Relaxed structures from a DFT study of interstitial N at the Σ3 (112)[1-10] symmetric tilt grain boundary in CsCl-type NiAl

They can include metastable forms and reference structures, such as a clean host or a free molecule. Learned potentials proposed many of the starting structures, and made any amorphous part.

A periodic cell (Al88NNi88), relaxed in r2SCAN with the first 24 atoms held:
177
Lattice="8.0999 4.9602 0 -8.0999 4.9602 0 0 0 25.9508" pbc="T T T"
Al -1.013 0.835 0
Ni -5.063 3.319 0
Ni -1.013 3.319 0
Ni 3.037 3.319 0
Al -5.063 5.794 0
Al -1.012 5.795 0
Al 3.037 5.795 0
Ni -1.012 8.279 0
Al -3.038 2.48 1.306
Al 1.012 2.48 1.306
Ni -7.088 4.926 1.26
Ni -3.038 4.926 1.26
Ni 1.012 4.926 1.26
Ni 5.063 4.926 1.26
Al -3.037 7.44 1.306
Al 1.012 7.44 1.306
Al -3.038 2.48 24.645
Al 1.012 2.48 24.645
Al -3.037 7.44 24.645
Al 1.012 7.44 24.645
Ni -7.088 4.926 24.691
Ni -3.038 4.926 24.691
Ni 1.012 4.926 24.691
Ni 5.063 4.926 24.691
Ni -1.013 1.647 2.35
Al -5.063 4.137 2.379
Al -1.013 4.137 2.379
Al 3.037 4.139 2.38
Ni -5.063 6.607 2.35
Ni -1.013 6.607 2.35
Ni 3.037 6.607 2.352
Al -1.012 9.098 2.38
Al 1.011 0.832 3.553
Ni -3.039 3.329 3.577
Ni 1.011 3.329 3.577
Ni 5.064 3.329 3.577
Al -3.037 5.792 3.554
Al 1.013 5.793 3.557
Al 5.061 5.793 3.557
Ni 1.014 8.289 3.577
Al -1.014 2.493 4.717
Al 3.037 2.494 4.715
Ni -5.063 4.981 4.718
Ni -1.014 4.977 4.725
Ni 3.037 4.976 4.726
Ni 7.088 4.978 4.726
Al -1.011 7.453 4.716
Al 3.037 7.453 4.721
Ni 1.013 1.676 5.869
Al -3.041 4.151 5.901
Al 1.012 4.152 5.9
Al 5.062 4.153 5.9
Ni -3.039 6.636 5.869
Ni 1.013 6.643 5.878
Ni 5.061 6.642 5.877
Al 1.016 9.112 5.901
Al -1.01 0.834 7.047
Al -1.016 5.794 7.048
Ni -5.063 3.306 7.085
Ni -1.015 3.307 7.076
Ni 3.037 3.304 7.068
Al -5.063 5.792 7.053
Al 3.037 5.794 7.059
Ni -1.01 8.266 7.075
Al -3.045 2.493 8.24
Al 1.011 2.488 8.224
Ni -7.083 4.968 8.228
Ni -3.042 4.969 8.228
Ni 0.999 4.969 8.226
Ni 5.075 4.969 8.226
Al -3.037 7.447 8.223
Al 1.02 7.452 8.24
Ni -1.017 1.652 9.371
Al -5.063 4.149 9.406
Al 3.037 4.139 9.373
Al -1.024 4.15 9.391
Ni -5.063 6.627 9.388
Ni -1.009 6.612 9.371
Ni 3.038 6.591 9.412
Al -1.002 9.111 9.39
Al 1.002 0.842 10.582
Ni -3.03 3.346 10.611
Ni 0.975 3.321 10.569
Ni 5.1 3.32 10.566
Al -3.028 5.801 10.582
Al 0.994 5.814 10.566
Al 5.081 5.814 10.565
Ni 1.003 8.306 10.61
Al 3.036 2.437 11.644
Ni 3.037 5.103 11.609
Al -1.02 2.49 11.657
Ni -5.063 5.009 11.715
Ni -0.987 4.995 11.708
Ni 7.061 4.995 11.707
Al -1.007 7.45 11.657
Al 3.036 7.493 11.666
Ni 0.896 1.599 12.975
N 3.043 3.792 12.975
Al -3.032 4.13 12.975
Al 1.012 4.107 12.975
Al 5.064 4.107 12.975
Ni -2.923 6.558 12.974
Ni 0.98 6.617 12.975
Ni 5.091 6.617 12.973
Al 1.005 9.091 12.975
Ni -5.063 5.008 14.234
Ni -0.988 4.993 14.241
Ni 7.06 4.994 14.241
Al 3.037 2.436 14.306
Al -1.02 2.489 14.293
Ni 3.036 5.102 14.342
Al -1.008 7.449 14.294
Al 3.036 7.492 14.284
Ni -3.03 3.346 15.34
Ni 1.002 8.306 15.339
Al 1.001 0.841 15.367
Ni 0.974 3.319 15.382
Ni 5.099 3.32 15.383
Al -3.029 5.802 15.368
Al 0.993 5.814 15.385
Al 5.081 5.814 15.384
Al -5.063 4.149 16.544
Ni 3.036 6.59 16.539
Ni -1.017 1.653 16.579
Al 3.037 4.138 16.577
Al -1.024 4.151 16.559
Ni -5.064 6.626 16.562
Ni -1.01 6.612 16.579
Al -1.002 9.111 16.559
Al -3.045 2.492 17.711
Al 1.01 2.487 17.726
Ni -7.083 4.969 17.721
Ni -3.042 4.969 17.723
Ni 0.999 4.969 17.725
Ni 5.075 4.969 17.724
Al -3.037 7.448 17.726
Al 1.02 7.453 17.71
Al -1.01 0.834 18.902
Ni -5.063 3.306 18.866
Ni -1.016 3.307 18.875
Ni 3.037 3.303 18.883
Al -5.063 5.792 18.897
Al -1.017 5.794 18.903
Al 3.037 5.794 18.891
Ni -1.01 8.267 18.875
Al -3.042 4.151 20.049
Al 1.015 9.111 20.049
Ni 1.013 1.675 20.081
Al 1.012 4.152 20.051
Al 5.063 4.152 20.05
Ni -3.039 6.636 20.082
Ni 1.013 6.642 20.072
Ni 5.061 6.642 20.073
Al -1.015 2.492 21.235
Al 3.037 2.493 21.236
Ni -5.063 4.981 21.232
Ni -1.014 4.977 21.224
Ni 3.037 4.976 21.223
Ni 7.088 4.977 21.223
Al -1.012 7.453 21.234
Al 3.037 7.453 21.229
Al 1.01 0.831 22.398
Ni -3.04 3.328 22.374
Ni 1.011 3.329 22.373
Ni 5.064 3.328 22.373
Al -3.037 5.791 22.397
Al 1.013 5.792 22.393
Al 5.062 5.792 22.393
Ni 1.014 8.289 22.373
Ni -1.013 1.647 23.601
Al -5.063 4.137 23.572
Al -1.013 4.137 23.571
Al 3.037 4.138 23.57
Ni -5.063 6.607 23.601
Ni -1.012 6.606 23.6
Ni 3.037 6.607 23.599
Al -1.012 9.098 23.57

A periodic cell (Al88NNi88), relaxed in r2SCAN with the first 24 atoms held:
177
Lattice="8.0999 4.9602 0 -8.0999 4.9602 0 0 0 25.9508" pbc="T T T"
Al -1.013 0.835 0
Ni -5.063 3.319 0
Ni -1.013 3.319 0
Ni 3.037 3.319 0
Al -5.063 5.794 0
Al -1.012 5.795 0
Al 3.037 5.795 0
Ni -1.012 8.279 0
Al -3.038 2.48 1.306
Al 1.012 2.48 1.306
Ni -7.088 4.926 1.26
Ni -3.038 4.926 1.26
Ni 1.012 4.926 1.26
Ni 5.063 4.926 1.26
Al -3.037 7.44 1.306
Al 1.012 7.44 1.306
Al -3.038 2.48 24.645
Al 1.012 2.48 24.645
Al -3.037 7.44 24.645
Al 1.012 7.44 24.645
Ni -7.088 4.926 24.691
Ni -3.038 4.926 24.691
Ni 1.012 4.926 24.691
Ni 5.063 4.926 24.691
Ni 3.037 6.607 2.349
Ni -1.014 1.647 2.351
Al -5.063 4.137 2.377
Al -1.012 4.138 2.379
Al 3.038 4.138 2.382
Ni -5.063 6.607 2.35
Ni -1.012 6.608 2.351
Al -1.013 9.098 2.38
Al 1.01 0.831 3.554
Ni -3.038 3.329 3.574
Ni 1.01 3.327 3.579
Ni 5.064 3.327 3.579
Al -3.037 5.79 3.554
Al 1.015 5.791 3.558
Al 5.059 5.791 3.557
Ni 1.013 8.289 3.573
Al -1.015 2.491 4.718
Al 3.037 2.489 4.714
Ni -5.063 4.975 4.717
Ni -1.012 4.976 4.725
Ni 3.037 4.969 4.735
Ni 7.085 4.976 4.725
Al 3.037 7.448 4.715
Al -1.01 7.451 4.718
Ni 1.011 1.676 5.872
Al -3.039 4.147 5.895
Al 1.009 4.149 5.903
Al 5.066 4.149 5.903
Ni -3.037 6.636 5.871
Ni 1.013 6.636 5.878
Ni 5.061 6.636 5.878
Al 1.013 9.107 5.894
Al -5.063 5.79 7.043
Al -1.013 0.831 7.053
Ni -5.062 3.301 7.074
Ni -1.019 3.303 7.081
Ni 3.037 3.304 7.067
Al -1.013 5.791 7.053
Al 3.037 5.791 7.054
Ni -1.006 8.264 7.079
Al -3.046 2.487 8.239
Al 1.009 2.488 8.232
Ni -7.081 4.964 8.211
Ni -3.045 4.965 8.212
Ni 1.007 4.96 8.234
Ni 5.067 4.96 8.234
Al -3.035 7.449 8.231
Al 1.019 7.447 8.238
Ni -1.028 1.657 9.378
Al -5.063 4.137 9.393
Al -1.021 4.149 9.397
Al 3.037 4.155 9.376
Ni -5.063 6.61 9.363
Ni -0.999 6.618 9.377
Ni 3.036 6.596 9.39
Al -1.003 9.109 9.396
Al 0.998 0.836 10.542
Al -3.023 5.796 10.542
Ni -3.039 3.33 10.613
Ni 0.996 3.332 10.601
Ni 5.079 3.332 10.6
Al 1.011 5.796 10.584
Al 5.063 5.797 10.584
Ni 1.014 8.289 10.612
Al 3.036 2.592 11.57
Al -1.019 2.484 11.661
Ni -5.061 4.928 11.711
Ni -1.023 5.004 11.703
Ni 3.038 4.997 11.714
Ni 7.099 5.004 11.702
Al -1.006 7.445 11.661
Al 3.037 7.436 11.663
Ni 0.906 1.625 12.976
Al -2.982 4.079 12.976
Al 0.981 4.145 12.975
Al 5.094 4.145 12.975
N -5.065 6.359 12.975
Ni -2.934 6.584 12.973
Ni 1.016 6.598 12.974
Ni 5.055 6.597 12.974
Al 0.956 9.04 12.975
Ni -5.06 4.929 14.239
Ni -1.024 5.002 14.245
Ni 3.037 4.995 14.234
Ni 7.098 5.003 14.245
Al -1.021 2.484 14.29
Al -1.007 7.444 14.289
Al 3.036 7.436 14.287
Al 3.037 2.591 14.38
Ni -3.041 3.329 15.338
Ni 0.995 3.331 15.349
Ni 5.078 3.332 15.349
Ni 1.013 8.289 15.338
Al 0.997 0.835 15.408
Al -3.023 5.796 15.408
Al 1.011 5.795 15.365
Al 5.063 5.796 15.365
Ni -1.029 1.657 16.573
Al -5.063 4.136 16.557
Al -1.022 4.149 16.553
Al 3.037 4.155 16.573
Ni -5.063 6.61 16.587
Ni -0.999 6.618 16.573
Ni 3.037 6.596 16.56
Al -1.005 9.109 16.553
Al -3.046 2.487 17.712
Al 1.008 2.488 17.718
Ni -7.081 4.963 17.738
Ni -3.044 4.965 17.739
Ni 1.007 4.96 17.716
Ni 5.068 4.96 17.716
Al -3.035 7.449 17.719
Al 1.02 7.447 17.711
Al -1.013 0.83 18.897
Ni -5.063 3.301 18.877
Ni -1.02 3.304 18.871
Ni 3.037 3.303 18.883
Al -5.063 5.79 18.907
Al -1.013 5.791 18.897
Al 3.037 5.791 18.896
Ni -1.006 8.263 18.87
Al 1.009 4.149 20.048
Al 5.065 4.148 20.047
Ni 1.01 1.675 20.078
Al -3.039 4.147 20.056
Ni -3.036 6.635 20.079
Ni 1.013 6.635 20.072
Ni 5.061 6.635 20.072
Al 1.013 9.107 20.056
Al -1.016 2.49 21.233
Al 3.037 2.488 21.236
Ni -5.064 4.974 21.233
Ni -1.012 4.975 21.225
Ni 3.037 4.969 21.215
Ni 7.085 4.975 21.224
Al 3.037 7.448 21.235
Al -1.01 7.45 21.233
Al 1.01 0.83 22.397
Ni -3.038 3.328 22.378
Ni 1.011 3.326 22.371
Ni 5.064 3.326 22.371
Al -3.036 5.79 22.397
Al 1.014 5.79 22.393
Al 5.06 5.79 22.393
Ni 1.013 8.288 22.377
Ni -1.014 1.647 23.6
Al -5.063 4.136 23.573
Al -1.012 4.137 23.571
Al 3.037 4.138 23.569
Ni -5.062 6.607 23.6
Ni -1.012 6.607 23.599
Ni 3.037 6.606 23.602
Al -1.013 9.098 23.57

A periodic cell (Al88NNi88), relaxed in r2SCAN with the first 24 atoms held:
177
Lattice="8.0999 4.9602 0 -8.0999 4.9602 0 0 0 25.9508" pbc="T T T"
Al -1.013 0.835 0
Ni -5.063 3.319 0
Ni -1.013 3.319 0
Ni 3.037 3.319 0
Al -5.063 5.794 0
Al -1.012 5.795 0
Al 3.037 5.795 0
Ni -1.012 8.279 0
Al -3.038 2.48 1.306
Al 1.012 2.48 1.306
Ni -7.088 4.926 1.26
Ni -3.038 4.926 1.26
Ni 1.012 4.926 1.26
Ni 5.063 4.926 1.26
Al -3.037 7.44 1.306
Al 1.012 7.44 1.306
Al -3.038 2.48 24.645
Al 1.012 2.48 24.645
Al -3.037 7.44 24.645
Al 1.012 7.44 24.645
Ni -7.088 4.926 24.691
Ni -3.038 4.926 24.691
Ni 1.012 4.926 24.691
Ni 5.063 4.926 24.691
Ni -1.014 1.661 2.345
Ni -5.063 6.621 2.345
Al -5.065 4.151 2.375
Al -1.014 4.155 2.376
Al 3.038 4.155 2.376
Ni -1.011 6.622 2.352
Ni 3.035 6.622 2.352
Al -1.011 9.111 2.374
Al 1.012 0.854 3.541
Al -3.04 5.82 3.548
Al 5.062 5.82 3.548
Ni -3.044 3.356 3.574
Ni 1.012 3.355 3.566
Ni 5.068 3.357 3.573
Al 1.011 5.822 3.56
Ni 1.012 8.316 3.575
Al -1.015 2.537 4.699
Al 3.038 2.538 4.699
Ni -5.072 5.02 4.712
Ni -1.02 5.022 4.718
Ni 3.042 5.022 4.717
Ni 7.094 5.019 4.709
Al -1.007 7.495 4.719
Al 3.029 7.495 4.719
Ni 1.011 1.729 5.833
Al -3.052 4.214 5.884
Al 1.011 4.208 5.878
Al 5.075 4.214 5.881
Ni -3.046 6.701 5.857
Ni 1.01 6.682 5.912
Ni 5.067 6.702 5.856
Al 1.01 9.166 5.903
Al -1.004 0.91 7.03
Ni -1.039 3.387 7.04
Ni 3.061 3.389 7.038
Al -5.075 5.871 7.033
Al -1.026 5.875 7.042
Al 3.048 5.878 7.04
Ni -5.068 3.39 7.082
Ni -1.013 8.347 7.082
Al 1.009 2.563 8.142
Al -3.042 2.581 8.216
Ni -7.09 5.074 8.242
Ni -3.067 5.067 8.195
Ni 1.013 5.068 8.194
Ni 5.088 5.066 8.19
Al -3.039 7.54 8.217
Al 1.009 7.553 8.242
Al -1.066 4.271 9.347
Al 3.093 4.273 9.344
Ni -1.036 1.736 9.359
Al -5.063 4.251 9.405
Ni -5.05 6.703 9.366
Ni -1.04 6.724 9.383
Ni 3.056 6.725 9.382
Al -1.022 9.209 9.404
Ni 1.022 3.622 10.242
Al 1.007 0.992 10.615
Ni -3.015 3.414 10.597
Ni 5.026 3.406 10.603
Al -3.059 5.883 10.566
Al 5.076 5.881 10.564
Al 1.009 5.963 10.553
Ni 1.008 8.434 10.611
Al -0.984 2.613 11.642
Al 2.983 2.608 11.656
Ni -5.051 5.085 11.721
Ni -1.046 5.141 11.704
Ni 3.063 5.131 11.702
Ni 7.069 5.084 11.717
Al -1.029 7.563 11.657
Al 3.049 7.559 11.656
N 0.982 2.629 11.831
Ni 1.012 6.569 12.948
Al -3.045 4.136 12.974
Al 1.01 4.147 12.991
Al 5.067 4.136 12.975
Ni -3.073 6.615 12.958
Ni 5.107 6.614 12.956
Al 1.013 8.999 12.996
Ni 1.067 1.392 13.258
Ni -0.996 4.829 14.206
Ni 3.024 4.834 14.206
Al -1.029 2.345 14.326
Al 3.073 2.353 14.333
Ni -5.077 4.866 14.271
Ni 7.108 4.869 14.264
Al -1.014 7.303 14.262
Al 3.044 7.304 14.261
Ni -3.064 3.242 15.313
Ni 1.016 3.221 15.35
Ni 5.095 3.242 15.317
Ni 1.014 8.133 15.342
Al -3.026 5.701 15.352
Al 1.014 5.683 15.361
Al 5.058 5.702 15.35
Al 1.015 0.695 15.483
Al -1.02 4.041 16.537
Al 3.05 4.042 16.538
Ni 3.034 6.504 16.55
Ni -1.023 1.544 16.604
Al -5.066 4.034 16.556
Ni -5.046 6.506 16.608
Ni -1.004 6.504 16.55
Al -1.003 8.995 16.554
Al -3.048 2.403 17.701
Al 1.015 2.397 17.723
Ni -3.035 4.877 17.706
Ni 1.014 4.86 17.695
Ni 5.066 4.876 17.704
Al 1.015 7.348 17.713
Al -3.022 7.363 17.703
Ni -7.084 4.86 17.767
Al -1.018 0.755 18.91
Ni -5.066 3.23 18.88
Ni -1.018 3.227 18.863
Ni 3.048 3.226 18.863
Al -5.053 5.715 18.912
Al -1.008 5.715 18.884
Al 3.037 5.714 18.883
Ni -1.003 8.191 18.88
Al -3.035 4.094 20.044
Al 1.014 4.088 20.038
Al 5.064 4.094 20.044
Ni 1.013 1.616 20.081
Ni -3.025 6.584 20.072
Ni 1.014 6.572 20.074
Ni 5.053 6.584 20.072
Al 1.014 9.045 20.07
Al -1.015 2.447 21.23
Al 3.042 2.447 21.23
Ni -5.058 4.929 21.232
Ni -1.01 4.931 21.213
Ni 3.036 4.93 21.213
Ni 7.084 4.93 21.231
Al -1.009 7.405 21.236
Al 3.036 7.404 21.237
Al 1.013 0.803 22.398
Ni -3.038 3.302 22.373
Ni 1.014 3.298 22.367
Ni 5.064 3.302 22.372
Al -3.033 5.764 22.394
Al 1.013 5.76 22.394
Al 5.059 5.764 22.393
Ni 1.013 8.258 22.383
Ni -1.015 1.632 23.599
Al -5.062 4.122 23.575
Al -1.012 4.122 23.568
Al 3.037 4.122 23.567
Ni -5.061 6.592 23.6
Ni -1.011 6.593 23.605
Ni 3.036 6.592 23.606
Al -1.014 9.082 23.574

A periodic cell (Al88NNi88), relaxed in r2SCAN with the first 24 atoms held:
177
Lattice="8.0999 4.9602 0 -8.0999 4.9602 0 0 0 25.9508" pbc="T T T"
Al -1.013 0.835 0
Ni -5.063 3.319 0
Ni -1.013 3.319 0
Ni 3.037 3.319 0
Al -5.063 5.794 0
Al -1.012 5.795 0
Al 3.037 5.795 0
Ni -1.012 8.279 0
Al -3.038 2.48 1.306
Al 1.012 2.48 1.306
Ni -7.088 4.926 1.26
Ni -3.038 4.926 1.26
Ni 1.012 4.926 1.26
Ni 5.063 4.926 1.26
Al -3.037 7.44 1.306
Al 1.012 7.44 1.306
Al -3.038 2.48 24.645
Al 1.012 2.48 24.645
Al -3.037 7.44 24.645
Al 1.012 7.44 24.645
Ni -7.088 4.926 24.691
Ni -3.038 4.926 24.691
Ni 1.012 4.926 24.691
Ni 5.063 4.926 24.691
Ni -1.017 1.647 2.347
Ni 3.036 6.614 2.346
Al -5.064 4.143 2.379
Al -1.012 4.14 2.378
Al 3.039 4.144 2.386
Ni -5.065 6.614 2.353
Ni -1.012 6.608 2.353
Al -1.015 9.099 2.382
Al 1.008 0.831 3.549
Ni -3.042 3.338 3.571
Ni 1.015 3.332 3.579
Ni 5.061 3.338 3.59
Al -3.041 5.801 3.556
Al 1.017 5.793 3.558
Al 5.055 5.798 3.559
Ni 1.011 8.284 3.578
Al -1.021 2.498 4.708
Al 3.036 2.505 4.73
Ni -5.066 4.984 4.727
Ni -1.012 4.981 4.72
Ni 3.039 4.982 4.748
Ni 7.077 4.984 4.726
Al -1.012 7.458 4.72
Al 3.037 7.458 4.714
Ni 0.998 1.679 5.85
Al -3.045 4.167 5.89
Al 1.012 4.16 5.904
Al 5.057 4.17 5.929
Ni 1.021 6.642 5.882
Ni -3.035 6.658 5.877
Ni 5.052 6.653 5.877
Al 1.006 9.118 5.888
Al -5.07 5.817 7.04
Al -1.013 5.808 7.046
Al -1.028 0.842 7.053
Ni -5.067 3.329 7.069
Ni -1.035 3.323 7.051
Ni 3.029 3.33 7.118
Al 3.042 5.815 7.082
Ni -1.008 8.276 7.079
Al -3.044 2.515 8.236
Al 1 2.484 8.172
Ni -7.091 4.967 8.199
Ni -3.054 4.998 8.208
Ni 1.013 5.007 8.231
Al -3.027 7.473 8.236
Al 1.024 7.463 8.235
Ni 5.061 5.001 8.307
Ni -1.009 1.67 9.387
Al -5.068 4.199 9.386
Al -1.064 4.182 9.36
Ni -5.044 6.64 9.367
Ni -0.985 6.62 9.393
Ni 3.046 6.686 9.412
Al -0.994 9.121 9.397
Al 3.026 4.194 9.473
Ni 0.767 3.169 10.438
Al 1.009 0.802 10.567
Ni 5.137 3.316 10.58
Ni -3.037 3.384 10.597
Al -3.033 5.829 10.559
Al 1.05 5.773 10.625
Al 5.077 5.834 10.618
Ni 1.004 8.275 10.597
N 2.123 4.179 11.271
Al 3.047 2.552 11.642
Al -1.063 2.494 11.695
Ni -1.037 5.028 11.705
Ni 7.099 5.001 11.718
Ni -5.064 5.135 11.721
Al -0.995 7.456 11.679
Al 3.041 7.704 11.674
Ni 3.178 5.487 12.078
Al 1.021 4.134 12.946
Ni -3.047 6.662 12.939
Ni 0.996 1.634 12.995
Al -3.025 4.181 12.981
Al 5.103 4.167 13.004
Ni 0.944 6.633 13.009
Ni 5.129 6.667 13.01
Al 1.004 9.102 12.983
Ni -5.059 4.9 14.24
Ni -0.983 5.019 14.208
Al 3.04 2.406 14.268
Al -1 2.493 14.293
Ni 7.1 5.013 14.252
Al 3.041 7.333 14.26
Al -1.028 7.464 14.294
Ni 3.029 4.884 14.374
Ni -3.041 3.305 15.316
Ni 1.029 3.296 15.318
Ni 5.05 3.305 15.345
Al -3.033 5.775 15.342
Ni 1.022 8.254 15.329
Al 1.029 0.801 15.368
Al 1.012 5.775 15.381
Al 5.074 5.777 15.385
Al -5.056 4.09 16.537
Al -1.006 4.13 16.524
Al -1.007 9.087 16.543
Ni -0.989 1.64 16.558
Al 3.039 4.083 16.597
Ni -5.054 6.553 16.562
Ni -1.014 6.594 16.557
Ni 3.037 6.56 16.583
Al -3.028 2.458 17.699
Al 1.024 2.456 17.709
Ni -7.074 4.931 17.709
Ni -3.034 4.929 17.692
Ni 1.009 4.933 17.725
Ni 5.069 4.929 17.728
Al -3.035 7.414 17.711
Al 1.012 7.419 17.708
Ni -1.004 3.285 18.847
Al -1.003 0.811 18.887
Ni -5.057 3.267 18.859
Ni 3.039 3.265 18.892
Al -5.054 5.756 18.89
Al -1.015 5.77 18.886
Al 3.04 5.759 18.902
Ni -1.011 8.245 18.863
Al -3.033 4.129 20.036
Al 1.011 4.129 20.049
Al 1.017 9.089 20.041
Ni 1.022 1.656 20.074
Al 5.067 4.129 20.051
Ni -3.037 6.617 20.075
Ni 1.012 6.619 20.075
Ni 5.067 6.617 20.067
Al -1.009 2.479 21.223
Al 3.041 2.472 21.239
Ni -5.058 4.955 21.218
Ni -1.015 4.963 21.215
Ni 3.038 4.959 21.226
Ni 7.093 4.964 21.216
Al -1.012 7.439 21.229
Al 3.041 7.434 21.227
Al 1.015 0.821 22.393
Ni -3.036 3.319 22.368
Ni 1.013 3.319 22.374
Ni 5.065 3.319 22.376
Al -3.037 5.781 22.393
Al 1.011 5.781 22.393
Al 5.066 5.782 22.391
Ni 1.015 8.278 22.369
Ni -1.012 1.644 23.597
Al -5.062 4.132 23.569
Al -1.013 4.133 23.567
Al 3.038 4.133 23.572
Ni -5.062 6.603 23.604
Ni -1.013 6.604 23.599
Ni 3.038 6.602 23.597
Al -1.011 9.095 23.568

A periodic cell (Al88NNi88), relaxed in r2SCAN with the first 24 atoms held:
177
Lattice="8.0999 4.9602 0 -8.0999 4.9602 0 0 0 25.9508" pbc="T T T"
Al -1.013 0.835 0
Ni -5.063 3.319 0
Ni -1.013 3.319 0
Ni 3.037 3.319 0
Al -5.063 5.794 0
Al -1.012 5.795 0
Al 3.037 5.795 0
Ni -1.012 8.279 0
Al -3.038 2.48 1.306
Al 1.012 2.48 1.306
Ni -7.088 4.926 1.26
Ni -3.038 4.926 1.26
Ni 1.012 4.926 1.26
Ni 5.063 4.926 1.26
Al -3.037 7.44 1.306
Al 1.012 7.44 1.306
Al -3.038 2.48 24.645
Al 1.012 2.48 24.645
Al -3.037 7.44 24.645
Al 1.012 7.44 24.645
Ni -7.088 4.926 24.691
Ni -3.038 4.926 24.691
Ni 1.012 4.926 24.691
Ni 5.063 4.926 24.691
Ni -1.008 1.647 2.344
Ni -5.068 6.607 2.345
Ni -1.016 6.613 2.349
Ni 3.04 6.612 2.349
Al -5.067 4.139 2.383
Al -1.013 4.142 2.37
Al 3.038 4.142 2.369
Al -1.008 9.1 2.383
Al -3.048 5.798 3.545
Al 5.073 5.799 3.544
Al 1.012 0.834 3.563
Ni -3.033 3.336 3.57
Ni 1.013 3.33 3.555
Ni 5.057 3.335 3.569
Al 1.012 5.798 3.55
Ni 1.012 8.283 3.608
Al -1.005 2.503 4.705
Al 3.03 2.502 4.705
Ni -5.067 4.991 4.733
Ni -1.039 4.991 4.701
Ni 3.063 4.991 4.7
Ni 7.09 4.99 4.732
Al -1.019 7.469 4.716
Al 3.044 7.469 4.714
Al 1.011 4.155 5.831
Ni 5.08 6.651 5.85
Ni 1.013 1.714 5.897
Al -3.045 4.159 5.891
Al 5.07 4.16 5.891
Ni -3.055 6.652 5.852
Ni 1.013 6.66 5.877
Al 1.012 9.141 5.92
Al -1.065 5.823 7.011
Al 3.092 5.824 7.009
Al -1.024 0.84 7.066
Ni -5.044 3.331 7.088
Ni -1.049 3.299 7.06
Ni 3.072 3.301 7.059
Al -5.052 5.8 7.066
Ni -1.034 8.29 7.089
Ni 1.016 5.211 7.937
Al -3.029 2.471 8.242
Ni -2.999 4.944 8.242
Ni 5.023 4.943 8.242
Al -3.047 7.431 8.243
Al 1.011 7.537 8.241
Al 1.013 2.505 8.258
Ni -7.088 5.02 8.267
Ni -1.053 1.589 9.403
Al -5.046 4.114 9.419
Al -0.97 4.11 9.43
N 1.014 4.081 9.405
Al 2.996 4.107 9.433
Ni -5.02 6.547 9.402
Ni -1.033 6.603 9.392
Ni 3.057 6.602 9.39
Al -1.029 9.075 9.419
Al 1.013 0.748 10.63
Ni -3.007 3.271 10.634
Ni 5.033 3.271 10.635
Al -3.02 5.743 10.609
Al 1.013 5.708 10.584
Al 5.045 5.742 10.609
Ni 1.013 8.203 10.625
Ni 1.008 3.134 11.002
Al -1.07 2.375 11.738
Al 3.09 2.377 11.735
Ni -5.044 4.903 11.721
Ni 7.072 4.903 11.721
Al -1.019 7.385 11.678
Al 3.045 7.385 11.678
Ni -1.03 4.957 11.764
Ni 3.056 4.957 11.765
Ni 1.009 1.61 13.02
Al -3.039 4.096 13.006
Al 5.063 4.097 13.006
Ni -3.022 6.57 13.013
Ni 1.011 6.56 12.969
Ni 5.043 6.571 13.015
Al 1.013 9.051 12.995
Al 1.013 4.122 13.111
Ni -5.069 5.006 14.245
Ni 7.091 5.005 14.245
Al -1.015 2.488 14.337
Al 3.038 2.488 14.336
Ni -1.026 5 14.276
Ni 3.049 5 14.275
Al -1.004 7.444 14.296
Al 3.026 7.444 14.296
Al 1.012 0.821 15.386
Ni -3.05 3.317 15.356
Ni 1.012 3.312 15.408
Ni 5.073 3.317 15.356
Al -3.045 5.786 15.392
Al 1.012 5.79 15.391
Al 5.068 5.785 15.392
Ni 1.011 8.276 15.361
Ni -1.01 1.631 16.594
Al -5.067 4.135 16.554
Al -1.021 4.136 16.572
Al 3.046 4.137 16.572
Ni -5.067 6.591 16.593
Ni -1.015 6.601 16.576
Ni 3.039 6.602 16.576
Al -1.01 9.095 16.554
Al -3.038 2.477 17.723
Al 1.012 2.473 17.741
Ni 1.012 4.949 17.734
Ni -7.088 4.951 17.734
Ni -3.045 4.954 17.735
Ni 5.069 4.954 17.735
Al -3.038 7.437 17.723
Al 1.012 7.434 17.72
Al -1.012 0.819 18.912
Ni -5.065 3.291 18.872
Ni -1.017 3.293 18.886
Ni 3.042 3.293 18.887
Al -5.064 5.779 18.911
Al -1.015 5.781 18.903
Al 3.039 5.781 18.903
Ni -1.011 8.252 18.871
Ni 1.012 1.667 20.089
Al -3.041 4.142 20.056
Al 1.012 4.141 20.058
Al 5.065 4.142 20.056
Ni -3.039 6.63 20.084
Ni 1.012 6.628 20.077
Ni 5.062 6.631 20.084
Al 1.012 9.1 20.055
Al -1.014 2.485 21.241
Al 3.038 2.485 21.241
Ni -5.065 4.969 21.233
Ni -1.015 4.971 21.228
Ni 3.038 4.97 21.228
Ni 7.089 4.969 21.233
Al -1.012 7.445 21.235
Al 3.036 7.445 21.236
Al 1.012 0.826 22.401
Ni -3.04 3.324 22.376
Ni 1.012 3.324 22.378
Ni 5.064 3.324 22.376
Al -3.038 5.787 22.398
Al 1.012 5.787 22.396
Al 5.062 5.787 22.399
Ni 1.012 8.284 22.377
Ni -1.013 1.645 23.604
Al -5.063 4.135 23.574
Al -1.013 4.136 23.573
Al 3.037 4.135 23.573
Ni -5.062 6.605 23.605
Ni -1.013 6.604 23.601
Ni 3.037 6.604 23.602
Al -1.013 9.095 23.574
